Relaxed crystal structures

Li4Si (I4/m), relaxed in r2SCAN:
{"group": "I4/m", "cell": {"a": 5.966, "c": 4.332}, "sites": [["Li", "8h", 0.2231, 0.3844, 0], ["Si", "2a", 0, 0, 0]]}

Li2ZnAlSi2 (P-4m2), relaxed in r2SCAN:
{"group": "P-4m2", "cell": {"a": 4.14, "c": 5.904}, "sites": [["Al", "1a", 0, 0, 0], ["Zn", "1c", 0.5, 0.5, 0.5], ["Si", "2g", 0, 0.5, 0.252], ["Li", "1b", 0.5, 0.5, 0], ["Li", "1d", 0, 0, 0.5]]}

Li5Si2 (R-3m), relaxed in r2SCAN:
{"group": "R-3m", "cell": {"a": 4.398, "c": 17.91}, "sites": [["Si", "6c", 0, 0, 0.0667], ["Li", "6c", 0, 0, 0.2101], ["Li", "6c", 0, 0, 0.3529], ["Li", "3b", 0, 0, 0.5]]}

Li5CuSi2 (P-4m2), relaxed in r2SCAN:
{"group": "P-4m2", "cell": {"a": 4.171, "c": 6.164}, "sites": [["Cu", "1a", 0, 0, 0], ["Li", "1c", 0.5, 0.5, 0.5], ["Li", "1d", 0, 0, 0.5], ["Si", "2g", 0, 0.5, 0.2285], ["Li", "1b", 0.5, 0.5, 0], ["Li", "2g", 0, 0.5, 0.7671]]}

Li3Be2Si2 (R-3m), relaxed in r2SCAN:
{"group": "R-3m", "cell": {"a": 3.936, "c": 21.022}, "sites": [["Li", "3a", 0, 0, 0], ["Li", "6c", 0, 0, 0.1288], ["Si", "6c", 0, 0, 0.2627], ["Be", "6c", 0, 0, 0.3825]]}

Li5AgSi2 (P-4m2), relaxed in r2SCAN:
{"group": "P-4m2", "cell": {"a": 4.326, "c": 6.165}, "sites": [["Ag", "1a", 0, 0, 0], ["Li", "1c", 0.5, 0.5, 0.5], ["Li", "1d", 0, 0, 0.5], ["Si", "2g", 0, 0.5, 0.2484], ["Li", "1b", 0.5, 0.5, 0], ["Li", "2g", 0, 0.5, 0.7485]]}

LiAlSi (P4/nmm), relaxed in r2SCAN:
{"group": "P4/nmm", "origin": 2, "cell": {"a": 3.996, "c": 6.67}, "sites": [["Al", "2a", 0.75, 0.25, 0], ["Si", "2c", 0.25, 0.25, 0.2345], ["Li", "2c", 0.25, 0.25, 0.6377]]}

Li4CuBeSi2 (P-6m2), relaxed in r2SCAN:
{"group": "P-6m2", "cell": {"a": 3.978, "c": 8.393}, "sites": [["Be", "1a", 0, 0, 0], ["Si", "1c", "1/3", "2/3", 0], ["Cu", "1b", 0, 0, 0.5], ["Si", "1f", "2/3", "1/3", 0.5], ["Li", "2h", "1/3", "2/3", 0.3362], ["Li", "2i", "2/3", "1/3", 0.1648]]}
